Relaxed structures from a DFT study of the reaction Bi (second layer) + Ge (top layer) → Bi (top layer) + Ge (second layer) (direct exchange between the top two layers; the two bonded atoms swap places directly, with no adatom or vacancy to help) on clean Si(001)-2×1, with its top layer of Ge

They can include metastable forms and reference structures, such as a clean host or a free molecule. Learned potentials proposed many of the starting structures, and made any amorphous part.

A slab (BiGe16H32Si95, net moment 1 μB), relaxed in r2SCAN+rVV10 with the first 64 atoms held:
144
Lattice="15.3748 0 0 0 15.3748 0 0 0 22.5" pbc="T T F"
H 1.922 0.789 6
H 5.766 0.789 6
H 9.609 0.789 6
H 13.453 0.789 6
H 1.922 3.055 6
H 5.766 3.055 6
H 9.609 3.055 6
H 13.453 3.055 6
H 1.922 4.633 6
H 5.766 4.633 6
H 9.609 4.633 6
H 13.453 4.633 6
H 1.922 6.899 6
H 5.766 6.899 6
H 9.609 6.899 6
H 13.453 6.899 6
H 1.922 8.476 6
H 5.766 8.476 6
H 9.609 8.476 6
H 13.453 8.476 6
H 1.922 10.742 6
H 5.766 10.742 6
H 9.609 10.742 6
H 13.453 10.742 6
H 1.922 12.32 6
H 5.766 12.32 6
H 9.609 12.32 6
H 13.453 12.32 6
H 1.922 14.586 6
H 5.766 14.586 6
H 9.609 14.586 6
H 13.453 14.586 6
Si 1.922 1.922 6.968
Si 5.766 1.922 6.968
Si 9.609 1.922 6.968
Si 13.453 1.922 6.968
Si 1.922 5.766 6.968
Si 5.766 5.766 6.968
Si 9.609 5.766 6.968
Si 13.453 5.766 6.968
Si 1.922 9.609 6.968
Si 5.766 9.609 6.968
Si 9.609 9.609 6.968
Si 13.453 9.609 6.968
Si 1.922 13.453 6.968
Si 5.766 13.453 6.968
Si 9.609 13.453 6.968
Si 13.453 13.453 6.968
Si 0 1.922 8.327
Si 3.844 1.922 8.327
Si 7.687 1.922 8.327
Si 11.531 1.922 8.327
Si 0 5.766 8.327
Si 3.844 5.766 8.327
Si 7.687 5.766 8.327
Si 11.531 5.766 8.327
Si 0 9.609 8.327
Si 3.844 9.609 8.327
Si 7.687 9.609 8.327
Si 11.531 9.609 8.327
Si 0 13.453 8.327
Si 3.844 13.453 8.327
Si 7.687 13.453 8.327
Si 11.531 13.453 8.327
Si 3.864 0.001 9.688
Si 7.641 0.001 9.686
Si 11.551 -0.001 9.678
Si 15.332 -0.001 9.68
Si 3.872 3.837 9.675
Si 7.67 3.844 9.681
Si 11.565 3.844 9.693
Si 15.343 3.843 9.681
Si 3.85 7.693 9.679
Si 7.651 7.684 9.693
Si 11.551 7.688 9.681
Si 15.319 7.688 9.683
Si 3.906 11.529 9.689
Si 7.683 11.532 9.686
Si 11.581 11.531 9.687
Si 15.369 11.532 9.682
Si 1.904 0 10.965
Si 1.923 3.841 10.959
Si 9.61 3.843 10.986
Si 1.893 7.696 10.961
Si 9.607 7.691 10.978
Si 1.954 11.532 10.964
Si 9.634 11.517 10.976
Si 9.595 15.367 10.957
Si 5.773 3.808 11.092
Si 13.463 3.853 11.127
Si 5.737 7.718 11.107
Si 13.43 7.69 11.124
Si 5.805 11.521 11.128
Si 13.486 11.531 11.112
Si 5.749 15.372 11.129
Si 13.438 15.369 11.107
Si 1.923 1.924 12.299
Si 9.625 1.908 12.299
Si 1.863 5.768 12.282
Si 9.707 5.772 12.3
Si 1.939 9.612 12.307
Si 9.665 9.601 12.319
Si 1.932 13.454 12.301
Si 9.62 13.451 12.299
Si 5.569 5.75 12.402
Si 5.768 1.92 12.536
Si 13.468 1.913 12.495
Si 13.428 5.772 12.532
Si 13.463 9.618 12.509
Si 5.779 13.447 12.521
Si 13.466 13.453 12.505
Si 5.806 9.61 12.553
Si 7.783 1.72 13.794
Si 0.074 1.787 13.791
Si 11.486 2.022 13.782
Si 3.764 2.057 13.8
Si 3.68 5.633 13.781
Si 11.454 5.71 13.84
Si 0.045 5.9 13.794
Si 0.08 9.48 13.787
Si 7.834 9.518 13.818
Si 3.79 9.743 13.803
Si 11.487 9.703 13.788
Si 3.781 13.325 13.796
Si 11.477 13.322 13.786
Si 0.082 13.578 13.789
Si 7.776 13.587 13.797
Bi 7.665 5.937 14.053
Ge 0.914 3.846 14.6
Ge 2.888 7.707 14.605
Ge 0.941 11.527 14.603
Ge 8.7 11.571 14.575
Ge 2.91 15.373 14.603
Ge 10.609 15.356 14.606
Ge 8.826 3.615 14.735
Ge 10.87 7.739 14.971
Ge 3.296 3.847 15.415
Ge 11.196 3.824 15.411
Ge 0.508 7.692 15.409
Ge 3.323 11.536 15.41
Ge 11.063 11.523 15.381
Ge 8.226 15.339 15.433
Ge 0.528 15.37 15.405
Ge 8.439 8.024 15.712

A slab (BiGe16H32Si95, net moment 1 μB), relaxed in r2SCAN+rVV10 with the first 64 atoms held:
144
Lattice="15.3748 0 0 0 15.3748 0 0 0 22.5" pbc="T T F"
H 1.922 0.789 6
H 5.766 0.789 6
H 9.609 0.789 6
H 13.453 0.789 6
H 1.922 3.055 6
H 5.766 3.055 6
H 9.609 3.055 6
H 13.453 3.055 6
H 1.922 4.633 6
H 5.766 4.633 6
H 9.609 4.633 6
H 13.453 4.633 6
H 1.922 6.899 6
H 5.766 6.899 6
H 9.609 6.899 6
H 13.453 6.899 6
H 1.922 8.476 6
H 5.766 8.476 6
H 9.609 8.476 6
H 13.453 8.476 6
H 1.922 10.742 6
H 5.766 10.742 6
H 9.609 10.742 6
H 13.453 10.742 6
H 1.922 12.32 6
H 5.766 12.32 6
H 9.609 12.32 6
H 13.453 12.32 6
H 1.922 14.586 6
H 5.766 14.586 6
H 9.609 14.586 6
H 13.453 14.586 6
Si 1.922 1.922 6.968
Si 5.766 1.922 6.968
Si 9.609 1.922 6.968
Si 13.453 1.922 6.968
Si 1.922 5.766 6.968
Si 5.766 5.766 6.968
Si 9.609 5.766 6.968
Si 13.453 5.766 6.968
Si 1.922 9.609 6.968
Si 5.766 9.609 6.968
Si 9.609 9.609 6.968
Si 13.453 9.609 6.968
Si 1.922 13.453 6.968
Si 5.766 13.453 6.968
Si 9.609 13.453 6.968
Si 13.453 13.453 6.968
Si 0 1.922 8.327
Si 3.844 1.922 8.327
Si 7.687 1.922 8.327
Si 11.531 1.922 8.327
Si 0 5.766 8.327
Si 3.844 5.766 8.327
Si 7.687 5.766 8.327
Si 11.531 5.766 8.327
Si 0 9.609 8.327
Si 3.844 9.609 8.327
Si 7.687 9.609 8.327
Si 11.531 9.609 8.327
Si 0 13.453 8.327
Si 3.844 13.453 8.327
Si 7.687 13.453 8.327
Si 11.531 13.453 8.327
Si 3.895 0 9.683
Si 7.677 0.001 9.685
Si 11.583 0 9.684
Si 15.362 0 9.685
Si 3.857 3.842 9.681
Si 7.642 3.845 9.688
Si 11.542 3.843 9.683
Si 15.327 3.842 9.681
Si 3.895 7.689 9.684
Si 7.668 7.687 9.684
Si 11.574 7.688 9.684
Si 15.359 7.688 9.684
Si 3.861 11.531 9.683
Si 7.641 11.53 9.687
Si 11.541 11.532 9.683
Si 15.328 11.532 9.681
Si 1.947 0 10.963
Si 9.636 0.003 10.966
Si 1.9 3.842 10.962
Si 9.593 3.854 10.976
Si 1.943 7.688 10.963
Si 9.626 7.688 10.965
Si 1.902 11.532 10.962
Si 9.591 11.52 10.975
Si 5.789 0.003 11.116
Si 5.739 3.843 11.116
Si 13.43 3.836 11.11
Si 5.785 7.692 11.125
Si 13.469 7.687 11.115
Si 5.743 11.529 11.119
Si 13.43 11.539 11.109
Si 13.477 15.373 11.12
Si 1.923 1.922 12.3
Si 9.611 1.926 12.306
Si 1.912 5.764 12.296
Si 9.585 5.781 12.303
Si 1.924 9.61 12.299
Si 9.571 9.594 12.309
Si 1.922 13.452 12.3
Si 9.607 13.452 12.299
Si 5.766 1.922 12.514
Si 13.454 1.92 12.514
Si 5.741 5.762 12.506
Si 13.467 5.759 12.501
Si 5.778 9.617 12.525
Si 13.471 9.616 12.498
Si 5.762 13.456 12.509
Si 13.451 13.45 12.518
Si 3.772 1.795 13.793
Si 11.464 1.777 13.798
Si 0.074 2.048 13.791
Si 7.761 2.03 13.794
Si 0.073 5.631 13.796
Ge 7.75 5.655 13.82
Si 11.458 5.788 13.753
Si 3.758 5.896 13.785
Si 3.775 9.483 13.787
Si 11.462 9.577 13.75
Si 0.079 9.74 13.794
Si 7.774 9.718 13.798
Si 0.073 13.321 13.792
Si 7.755 13.337 13.785
Si 3.771 13.584 13.792
Si 11.454 13.586 13.797
Ge 2.905 3.844 14.601
Ge 10.541 3.782 14.632
Ge 0.934 7.686 14.604
Ge 2.912 11.532 14.602
Ge 10.53 11.575 14.623
Ge 0.935 15.372 14.601
Ge 8.629 15.367 14.59
Ge 10.849 7.687 15.072
Ge 3.317 0.001 15.405
Ge 0.523 3.838 15.408
Ge 8.171 3.791 15.437
Ge 3.32 7.69 15.4
Ge 0.528 11.532 15.408
Ge 8.152 11.543 15.384
Ge 11.008 15.368 15.411
Bi 8.094 7.726 15.563

A slab (BiGe16H32Si95, net moment 1 μB), relaxed in r2SCAN+rVV10 with the first 64 atoms held:
144
Lattice="15.3748 0 0 0 15.3748 0 0 0 22.5" pbc="T T F"
H 1.922 0.789 6
H 5.766 0.789 6
H 9.609 0.789 6
H 13.453 0.789 6
H 1.922 3.055 6
H 5.766 3.055 6
H 9.609 3.055 6
H 13.453 3.055 6
H 1.922 4.633 6
H 5.766 4.633 6
H 9.609 4.633 6
H 13.453 4.633 6
H 1.922 6.899 6
H 5.766 6.899 6
H 9.609 6.899 6
H 13.453 6.899 6
H 1.922 8.476 6
H 5.766 8.476 6
H 9.609 8.476 6
H 13.453 8.476 6
H 1.922 10.742 6
H 5.766 10.742 6
H 9.609 10.742 6
H 13.453 10.742 6
H 1.922 12.32 6
H 5.766 12.32 6
H 9.609 12.32 6
H 13.453 12.32 6
H 1.922 14.586 6
H 5.766 14.586 6
H 9.609 14.586 6
H 13.453 14.586 6
Si 1.922 1.922 6.968
Si 5.766 1.922 6.968
Si 9.609 1.922 6.968
Si 13.453 1.922 6.968
Si 1.922 5.766 6.968
Si 5.766 5.766 6.968
Si 9.609 5.766 6.968
Si 13.453 5.766 6.968
Si 1.922 9.609 6.968
Si 5.766 9.609 6.968
Si 9.609 9.609 6.968
Si 13.453 9.609 6.968
Si 1.922 13.453 6.968
Si 5.766 13.453 6.968
Si 9.609 13.453 6.968
Si 13.453 13.453 6.968
Si 0 1.922 8.327
Si 3.844 1.922 8.327
Si 7.687 1.922 8.327
Si 11.531 1.922 8.327
Si 0 5.766 8.327
Si 3.844 5.766 8.327
Si 7.687 5.766 8.327
Si 11.531 5.766 8.327
Si 0 9.609 8.327
Si 3.844 9.609 8.327
Si 7.687 9.609 8.327
Si 11.531 9.609 8.327
Si 0 13.453 8.327
Si 3.844 13.453 8.327
Si 7.687 13.453 8.327
Si 11.531 13.453 8.327
Si 7.677 -0.001 9.683
Si 11.577 0 9.688
Si 15.361 -0.001 9.683
Si 3.857 3.842 9.683
Si 7.648 3.845 9.687
Si 11.558 3.843 9.678
Si 15.324 3.843 9.686
Si 3.887 7.69 9.68
Si 7.675 7.688 9.684
Si 11.575 7.688 9.689
Si 15.357 7.688 9.683
Si 3.856 11.531 9.685
Si 7.634 11.531 9.684
Si 11.542 11.531 9.685
Si 15.323 11.531 9.683
Si 3.892 15.373 9.682
Si 1.945 0 10.964
Si 9.627 0.009 10.976
Si 1.901 3.842 10.965
Si 9.608 3.846 10.957
Si 1.94 7.687 10.962
Si 9.625 7.681 10.978
Si 1.897 11.531 10.964
Si 9.582 11.532 10.965
Si 13.478 -0.001 11.118
Si 5.746 3.84 11.113
Si 13.433 3.843 11.126
Si 5.784 7.699 11.106
Si 13.474 7.686 11.12
Si 5.74 11.53 11.121
Si 13.428 11.532 11.117
Si 5.79 15.367 11.11
Si 1.928 1.921 12.303
Si 9.655 1.942 12.299
Si 9.666 5.748 12.296
Si 1.914 5.766 12.299
Si 1.921 9.608 12.3
Si 9.611 9.611 12.306
Si 1.922 13.453 12.3
Si 9.61 13.454 12.305
Si 5.757 1.913 12.502
Si 13.452 1.915 12.517
Si 5.715 5.774 12.484
Si 13.447 5.769 12.522
Si 5.767 9.609 12.52
Si 13.456 9.611 12.511
Si 5.766 13.451 12.517
Si 13.456 13.452 12.513
Si 7.78 1.935 13.731
Si 3.776 1.791 13.798
Si 11.459 1.821 13.792
Si 0.075 2.049 13.79
Si 0.069 5.633 13.792
Ge 7.749 5.741 13.76
Si 3.754 5.901 13.794
Si 11.455 5.866 13.799
Si 3.769 9.48 13.794
Si 11.465 9.491 13.794
Si 0.073 9.736 13.792
Si 7.761 9.771 13.802
Si 0.075 13.323 13.794
Si 7.757 13.295 13.802
Si 3.771 13.583 13.793
Si 11.462 13.576 13.794
Ge 0.937 0 14.604
Ge 2.912 3.843 14.606
Ge 0.931 7.684 14.604
Ge 8.699 7.779 14.632
Ge 2.908 11.532 14.602
Ge 10.597 11.534 14.609
Ge 8.681 15.303 14.595
Ge 11.021 3.838 14.984
Ge 11.048 0.005 15.391
Ge 0.528 3.84 15.406
Ge 3.314 7.692 15.412
Ge 11.073 7.689 15.399
Ge 0.526 11.529 15.406
Ge 8.213 11.535 15.425
Ge 3.322 15.372 15.41
Bi 8.285 3.797 15.596

A slab (BiGe16H32Si95, net moment 1 μB), relaxed in r2SCAN+rVV10 with the first 64 atoms held:
144
Lattice="15.3748 0 0 0 15.3748 0 0 0 22.5" pbc="T T F"
H 1.922 0.789 6
H 5.766 0.789 6
H 9.609 0.789 6
H 13.453 0.789 6
H 1.922 3.055 6
H 5.766 3.055 6
H 9.609 3.055 6
H 13.453 3.055 6
H 1.922 4.633 6
H 5.766 4.633 6
H 9.609 4.633 6
H 13.453 4.633 6
H 1.922 6.899 6
H 5.766 6.899 6
H 9.609 6.899 6
H 13.453 6.899 6
H 1.922 8.476 6
H 5.766 8.476 6
H 9.609 8.476 6
H 13.453 8.476 6
H 1.922 10.742 6
H 5.766 10.742 6
H 9.609 10.742 6
H 13.453 10.742 6
H 1.922 12.32 6
H 5.766 12.32 6
H 9.609 12.32 6
H 13.453 12.32 6
H 1.922 14.586 6
H 5.766 14.586 6
H 9.609 14.586 6
H 13.453 14.586 6
Si 1.922 1.922 6.968
Si 5.766 1.922 6.968
Si 9.609 1.922 6.968
Si 13.453 1.922 6.968
Si 1.922 5.766 6.968
Si 5.766 5.766 6.968
Si 9.609 5.766 6.968
Si 13.453 5.766 6.968
Si 1.922 9.609 6.968
Si 5.766 9.609 6.968
Si 9.609 9.609 6.968
Si 13.453 9.609 6.968
Si 1.922 13.453 6.968
Si 5.766 13.453 6.968
Si 9.609 13.453 6.968
Si 13.453 13.453 6.968
Si 0 1.922 8.327
Si 3.844 1.922 8.327
Si 7.687 1.922 8.327
Si 11.531 1.922 8.327
Si 0 5.766 8.327
Si 3.844 5.766 8.327
Si 7.687 5.766 8.327
Si 11.531 5.766 8.327
Si 0 9.609 8.327
Si 3.844 9.609 8.327
Si 7.687 9.609 8.327
Si 11.531 9.609 8.327
Si 0 13.453 8.327
Si 3.844 13.453 8.327
Si 7.687 13.453 8.327
Si 11.531 13.453 8.327
Si 3.906 0.001 9.689
Si 7.683 -0.001 9.686
Si 11.581 -0.001 9.687
Si 15.369 -0.001 9.682
Si 3.85 3.838 9.679
Si 7.651 3.848 9.693
Si 11.551 3.843 9.681
Si 15.319 3.843 9.683
Si 3.871 7.693 9.675
Si 7.67 7.687 9.681
Si 11.565 7.686 9.693
Si 15.343 7.688 9.681
Si 3.864 11.53 9.688
Si 7.641 11.53 9.686
Si 11.551 11.532 9.678
Si 15.332 11.532 9.68
Si 1.955 -0.001 10.964
Si 9.634 0.014 10.976
Si 1.893 3.835 10.961
Si 9.607 3.838 10.977
Si 1.924 7.69 10.959
Si 9.61 7.689 10.986
Si 1.904 11.531 10.965
Si 9.595 11.539 10.957
Si 5.805 0.009 11.128
Si 13.486 -0.001 11.112
Si 5.737 3.812 11.107
Si 13.43 3.841 11.124
Si 5.773 7.723 11.092
Si 13.463 7.678 11.127
Si 5.749 11.534 11.129
Si 13.438 11.537 11.107
Si 1.939 1.919 12.306
Si 9.665 1.929 12.32
Si 1.863 5.764 12.283
Si 9.709 5.758 12.298
Si 1.924 9.607 12.3
Si 9.626 9.623 12.299
Si 1.933 13.452 12.302
Si 9.621 13.454 12.299
Si 5.568 5.781 12.403
Si 13.463 1.913 12.509
Si 13.428 5.759 12.533
Si 5.769 9.61 12.535
Si 13.469 9.618 12.495
Si 5.779 13.458 12.523
Si 13.466 13.452 12.506
Si 5.806 1.92 12.553
Si 3.79 1.791 13.802
Si 11.487 1.831 13.789
Si 0.08 2.047 13.786
Si 7.833 2.012 13.819
Si 0.045 5.627 13.796
Si 11.454 5.822 13.84
Si 3.679 5.901 13.782
Si 3.765 9.478 13.8
Si 11.488 9.512 13.781
Si 0.075 9.739 13.791
Si 7.784 9.809 13.794
Si 0.082 13.324 13.79
Si 7.777 13.317 13.796
Si 3.781 13.584 13.797
Si 11.477 13.586 13.786
Bi 7.666 5.588 14.05
Ge 0.941 0 14.602
Ge 2.887 3.827 14.605
Ge 0.915 7.681 14.602
Ge 2.912 11.536 14.605
Ge 10.61 11.552 14.607
Ge 8.702 15.334 14.575
Ge 8.826 7.911 14.73
Ge 10.873 3.795 14.977
Ge 3.323 -0.001 15.41
Ge 11.065 0.01 15.381
Ge 0.508 3.834 15.409
Ge 3.297 7.687 15.415
Ge 11.196 7.709 15.409
Ge 0.529 11.532 15.406
Ge 8.227 11.565 15.432
Ge 8.439 3.504 15.712
